Relaxed point defects in VTa4C5 (I4/m)

Each is one defect in a periodic cell, named by the atoms that it adds and removes. Nearby atoms may have rearranged, and its site needn't be the most stable one. Unless it was free, the lattice is the bulk crystal's, which may come from another functional.

One interstitial H atom (C10HTa8V2, net moment 0.2 μB), relaxed in r2SCAN with the lattice free:
21
Lattice="-3.5141 3.5243 2.2339 -7.0258 0.0098 -0.0115 14.0686 -7.0291 4.4563" pbc="T T T"
V 0.024 0.065 0.269
C 5.598 -2.826 2.228
Ta 0.734 -2.111 2.248
C 2.814 -1.429 2.223
Ta -2.108 -0.756 2.246
Ta -4.918 0.778 2.233
C -2.828 1.437 2.228
Ta -7.802 2.111 2.237
C -5.585 2.818 2.22
C -0.004 0 2.269
V 0.004 -0.024 4.337
C 9.124 -6.34 4.449
Ta 11.353 -5.744 4.401
C 6.327 -4.95 4.444
Ta 8.341 -4.296 4.403
C 3.532 -3.48 4.386
Ta 5.64 -2.776 4.449
C 0.704 -2.103 4.441
Ta 2.752 -1.376 4.439
C -2.101 -0.693 4.443
H 10.268 -4.177 5.226
